Relaxed structures from a DFT study of B2 adsorbed on Ni-terminated δ-Ni2Si(100) (axes b < a < c)

They can include metastable forms and reference structures, such as a clean host or a free molecule. Learned potentials proposed many of the starting structures, and made any amorphous part.

A slab (B2Ni48Si24), relaxed in rev-vdW-DF2 with the first 32 atoms held:
74
Lattice="10.2355 0 0 -0.551 10.2207 0 0 0 20" pbc="T T F"
Ni 0.311 1.679 6
Ni 7.85 4.234 6
Ni 5.154 6.789 6
Ni 2.457 9.344 6
Ni 4.737 0.949 6.646
Ni 2.041 3.504 6.646
Ni 9.58 6.059 6.646
Ni 6.883 8.614 6.646
Si 9.008 0.055 6.872
Si 6.311 2.61 6.872
Si 3.615 5.165 6.872
Si 0.918 7.72 6.872
Si 2.542 1.332 7.232
Si -0.155 3.887 7.232
Si 7.384 6.443 7.232
Si 4.687 8.998 7.232
Ni 8.507 2.226 7.459
Ni 5.81 4.782 7.459
Ni 3.114 7.337 7.459
Ni 0.417 9.892 7.459
Ni 6.777 0.401 8.104
Ni 4.081 2.956 8.104
Ni 1.384 5.511 8.104
Ni 8.923 8.067 8.104
Ni 0.762 2.154 8.508
Ni 8.3 4.709 8.508
Ni 5.604 7.264 8.508
Ni 2.907 9.819 8.508
Ni 9.268 0.329 9.154
Ni 6.571 2.884 9.154
Ni 3.874 5.439 9.154
Ni 1.178 7.994 9.154
Si 9.815 6.307 9.123
Si 5.009 1.236 9.425
Si 2.311 3.771 9.397
Si 7.135 8.898 9.397
Si 8.717 2.443 9.793
Si 6.015 5.003 9.793
Si 3.359 7.583 9.793
Si 0.65 10.151 9.793
Ni 0.097 4.122 9.907
Ni 7.605 6.706 9.907
Ni 2.782 1.581 9.962
Ni 4.923 9.251 9.962
Ni 7.234 0.793 10.562
Ni 4.448 3.433 10.562
Ni 1.853 5.928 10.563
Ni 9.314 8.558 10.563
Ni 7.921 4.309 10.883
Ni 0.292 1.727 11.074
Ni 5.203 6.773 11.074
Ni 2.534 9.425 11.073
Ni 9.621 6.103 11.283
Ni 4.776 0.99 11.669
Ni 1.963 3.536 11.665
Ni 6.919 8.538 11.665
Si 0.951 7.755 11.966
Ni 3.113 7.301 12.248
Ni 0.381 9.889 12.248
Si 2.524 1.35 12.278
Ni 8.368 2.273 12.28
Si 10.008 3.842 12.265
Ni 5.864 4.645 12.28
Si 3.549 5.102 12.268
Si 7.342 6.367 12.265
Si 4.706 8.981 12.278
Si 8.397 10.206 12.268
Si 6.225 2.518 12.913
B 7.894 4.28 12.921
Ni 6.783 0.338 12.961
Ni 4.018 2.959 12.961
Ni 0.998 5.646 12.964
Ni 9.078 7.689 12.964
B 9.08 5.532 13.223

A slab (B2Ni48Si24), relaxed in rev-vdW-DF2 with the first 32 atoms held:
74
Lattice="10.2355 0 0 -0.551 10.2207 0 0 0 20" pbc="T T F"
Ni 0.311 1.679 6
Ni 7.85 4.234 6
Ni 5.154 6.789 6
Ni 2.457 9.344 6
Ni 4.737 0.949 6.646
Ni 2.041 3.504 6.646
Ni 9.58 6.059 6.646
Ni 6.883 8.614 6.646
Si 9.008 0.055 6.872
Si 6.311 2.61 6.872
Si 3.615 5.165 6.872
Si 0.918 7.72 6.872
Si 2.542 1.332 7.232
Si -0.155 3.887 7.232
Si 7.384 6.443 7.232
Si 4.687 8.998 7.232
Ni 8.507 2.226 7.459
Ni 5.81 4.782 7.459
Ni 3.114 7.337 7.459
Ni 0.417 9.892 7.459
Ni 6.777 0.401 8.104
Ni 4.081 2.956 8.104
Ni 1.384 5.511 8.104
Ni 8.923 8.067 8.104
Ni 0.762 2.154 8.508
Ni 8.3 4.709 8.508
Ni 5.604 7.264 8.508
Ni 2.907 9.819 8.508
Ni 9.268 0.329 9.154
Ni 6.571 2.884 9.154
Ni 3.874 5.439 9.154
Ni 1.178 7.994 9.154
Si 7.135 8.887 9.263
Si 4.999 1.235 9.385
Si 2.302 3.786 9.392
Si 9.838 6.324 9.403
Si 8.746 2.458 9.771
Si 6.048 5.023 9.775
Si 3.343 7.572 9.793
Si 0.66 10.136 9.783
Ni 2.789 1.599 9.95
Ni 7.614 6.712 9.945
Ni 4.913 9.249 9.909
Ni 0.084 4.13 9.987
Ni 7.179 0.858 10.527
Ni 1.768 5.975 10.548
Ni 9.378 8.492 10.544
Ni 4.545 3.451 10.601
Ni 7.91 4.263 10.921
Ni 0.357 1.704 11.028
Ni 2.521 9.393 11.032
Ni 5.17 6.723 11.089
Ni 6.861 8.715 11.479
Ni 4.724 0.913 11.627
Ni 1.997 3.498 11.625
Ni 9.498 6.055 11.682
Ni 8.483 2.119 12.197
Ni 3.071 7.3 12.222
Si 4.666 8.948 12.241
Ni 0.446 9.861 12.226
Si 8.456 10.195 12.214
Si 2.527 1.345 12.275
Si 3.635 5.096 12.273
Si 7.171 6.73 12.286
Si 0.852 7.653 12.278
Si 9.979 3.867 12.4
Ni 5.971 4.712 12.438
Si 6.193 2.416 12.496
Ni 6.774 0.277 12.943
Ni 4.033 2.939 12.95
B 8.156 5.166 12.924
Ni 1.37 5.466 12.903
Ni 8.887 8.109 12.928
B 7.697 3.658 13.068

A slab (B2Ni48Si24), relaxed in rev-vdW-DF2 with the first 32 atoms held:
74
Lattice="10.2355 0 0 -0.551 10.2207 0 0 0 20" pbc="T T F"
Ni 0.311 1.679 6
Ni 7.85 4.234 6
Ni 5.154 6.789 6
Ni 2.457 9.344 6
Ni 4.737 0.949 6.646
Ni 2.041 3.504 6.646
Ni 9.58 6.059 6.646
Ni 6.883 8.614 6.646
Si 9.008 0.055 6.872
Si 6.311 2.61 6.872
Si 3.615 5.165 6.872
Si 0.918 7.72 6.872
Si 2.542 1.332 7.232
Si -0.155 3.887 7.232
Si 7.384 6.443 7.232
Si 4.687 8.998 7.232
Ni 8.507 2.226 7.459
Ni 5.81 4.782 7.459
Ni 3.114 7.337 7.459
Ni 0.417 9.892 7.459
Ni 6.777 0.401 8.104
Ni 4.081 2.956 8.104
Ni 1.384 5.511 8.104
Ni 8.923 8.067 8.104
Ni 0.762 2.154 8.508
Ni 8.3 4.709 8.508
Ni 5.604 7.264 8.508
Ni 2.907 9.819 8.508
Ni 9.268 0.329 9.154
Ni 6.571 2.884 9.154
Ni 3.874 5.439 9.154
Ni 1.178 7.994 9.154
Si 7.153 8.869 9.315
Si 4.986 1.194 9.41
Si 2.268 3.778 9.388
Si 9.851 6.326 9.367
Si 8.757 2.487 9.701
Si 6.051 5.049 9.749
Si 3.341 7.583 9.786
Si 0.643 10.16 9.822
Ni 7.642 6.672 9.932
Ni 4.949 9.249 9.947
Ni 2.79 1.579 9.976
Ni 0.076 4.124 10.003
Ni 1.788 5.949 10.542
Ni 9.382 8.495 10.538
Ni 7.343 0.783 10.632
Ni 4.375 3.541 10.563
Ni 7.917 4.262 11.038
Ni 5.192 6.797 11.009
Ni 2.546 9.405 11.053
Ni 0.074 1.734 11.208
Si 6.272 2.686 11.408
Ni 6.932 8.529 11.524
Ni 9.567 6.044 11.605
Ni 2.002 3.401 11.666
Ni 4.861 0.833 11.759
Ni 3.073 7.268 12.207
Ni 0.439 9.876 12.215
Si 8.98 0.047 12.309
Si 2.613 1.294 12.299
Si 9.976 3.835 12.34
Si 3.512 5.051 12.302
Si 7.408 6.437 12.315
Si 0.849 7.652 12.294
Si 4.739 8.813 12.263
Ni 5.803 4.839 12.371
Ni 8.104 2.263 12.678
Ni 1.315 5.446 12.91
Ni 8.898 8.077 12.921
Ni 4.304 2.9 12.966
Ni 6.833 0.035 13.091
B 6.047 1.722 13.369
B 6.3 3.335 13.427

A slab (B2Ni48Si24), relaxed in rev-vdW-DF2 with the first 32 atoms held:
74
Lattice="10.2355 0 0 -0.551 10.2207 0 0 0 20" pbc="T T F"
Ni 0.311 1.679 6
Ni 7.85 4.234 6
Ni 5.154 6.789 6
Ni 2.457 9.344 6
Ni 4.737 0.949 6.646
Ni 2.041 3.504 6.646
Ni 9.58 6.059 6.646
Ni 6.883 8.614 6.646
Si 9.008 0.055 6.872
Si 6.311 2.61 6.872
Si 3.615 5.165 6.872
Si 0.918 7.72 6.872
Si 2.542 1.332 7.232
Si -0.155 3.887 7.232
Si 7.384 6.443 7.232
Si 4.687 8.998 7.232
Ni 8.507 2.226 7.459
Ni 5.81 4.782 7.459
Ni 3.114 7.337 7.459
Ni 0.417 9.892 7.459
Ni 6.777 0.401 8.104
Ni 4.081 2.956 8.104
Ni 1.384 5.511 8.104
Ni 8.923 8.067 8.104
Ni 0.762 2.154 8.508
Ni 8.3 4.709 8.508
Ni 5.604 7.264 8.508
Ni 2.907 9.819 8.508
Ni 9.268 0.329 9.154
Ni 6.571 2.884 9.154
Ni 3.874 5.439 9.154
Ni 1.178 7.994 9.154
Si 4.972 1.197 9.124
Si 2.293 3.788 9.399
Si 9.852 6.346 9.424
Si 7.153 8.882 9.398
Si 8.752 2.473 9.794
Si 6.043 5.04 9.794
Si 3.324 7.553 9.793
Si 0.622 10.114 9.794
Ni 2.763 1.596 9.908
Ni 4.939 9.233 9.906
Ni 0.081 4.141 9.962
Ni 7.625 6.692 9.961
Ni 7.247 0.818 10.565
Ni 4.472 3.447 10.563
Ni 1.841 5.905 10.562
Ni 9.291 8.543 10.562
Ni 2.528 9.418 10.883
Ni 0.361 1.664 11.074
Ni 7.928 4.316 11.073
Ni 5.137 6.838 11.074
Ni 4.778 0.992 11.285
Ni 2.077 3.431 11.667
Ni 9.621 6.103 11.669
Ni 6.808 8.648 11.666
Si 6.344 2.645 11.966
Ni 8.507 2.192 12.248
Ni 5.776 4.78 12.248
Si 2.501 1.259 12.267
Si -0.135 3.874 12.279
Si 3.556 5.095 12.273
Si 7.369 6.462 12.278
Ni 2.979 7.383 12.281
Si 4.617 8.953 12.264
Ni 0.472 9.759 12.279
Si 8.393 10.213 12.268
Si 0.838 7.635 12.917
B 2.5 9.394 12.922
Ni 6.391 0.537 12.966
Ni 4.237 2.58 12.964
Ni 1.391 5.453 12.964
Ni 8.864 8.07 12.963
B 4.237 0.42 13.226

A slab (B2Ni48Si24), relaxed in rev-vdW-DF2 with the first 32 atoms held:
74
Lattice="10.2355 0 0 -0.551 10.2207 0 0 0 20" pbc="T T F"
Ni 0.311 1.679 6
Ni 7.85 4.234 6
Ni 5.154 6.789 6
Ni 2.457 9.344 6
Ni 4.737 0.949 6.646
Ni 2.041 3.504 6.646
Ni 9.58 6.059 6.646
Ni 6.883 8.614 6.646
Si 9.008 0.055 6.872
Si 6.311 2.61 6.872
Si 3.615 5.165 6.872
Si 0.918 7.72 6.872
Si 2.542 1.332 7.232
Si -0.155 3.887 7.232
Si 7.384 6.443 7.232
Si 4.687 8.998 7.232
Ni 8.507 2.226 7.459
Ni 5.81 4.782 7.459
Ni 3.114 7.337 7.459
Ni 0.417 9.892 7.459
Ni 6.777 0.401 8.104
Ni 4.081 2.956 8.104
Ni 1.384 5.511 8.104
Ni 8.923 8.067 8.104
Ni 0.762 2.154 8.508
Ni 8.3 4.709 8.508
Ni 5.604 7.264 8.508
Ni 2.907 9.819 8.508
Ni 9.268 0.329 9.154
Ni 6.571 2.884 9.154
Ni 3.874 5.439 9.154
Ni 1.178 7.994 9.154
Si 2.3 3.771 9.264
Si 5.009 1.225 9.386
Si 9.831 6.331 9.402
Si 7.15 8.891 9.389
Si 8.734 2.477 9.777
Si 6.029 5.032 9.772
Si 3.345 7.593 9.783
Si 0.641 10.134 9.793
Ni 2.78 1.572 9.91
Ni 0.102 4.132 9.945
Ni 4.941 9.258 9.949
Ni 7.614 6.695 9.984
Ni 4.516 3.382 10.527
Ni 1.785 5.989 10.544
Ni 9.366 8.476 10.547
Ni 7.246 0.89 10.6
Ni 7.878 4.296 10.922
Ni 5.177 6.835 11.029
Ni 2.504 9.413 11.032
Ni 0.248 1.693 11.087
Ni 2.144 3.491 11.48
Ni 4.705 0.935 11.629
Ni 6.881 8.572 11.622
Ni 9.581 5.98 11.682
Si 2.495 1.312 12.241
Ni 5.707 4.75 12.197
Si 3.537 5.161 12.217
Ni 3.082 7.365 12.225
Ni 0.385 9.849 12.221
Si 8.94 0.071 12.27
Si 0.144 3.692 12.285
Si 0.855 7.652 12.278
Si 4.703 8.984 12.275
Ni 8.431 2.381 12.435
Si 7.368 6.345 12.393
Si 6.126 2.48 12.505
Ni 3.959 2.948 12.945
B 8.766 4.592 12.927
Ni 1.428 5.48 12.928
Ni 8.881 8.052 12.903
Ni 6.765 0.35 12.951
B 7.287 4.049 13.07
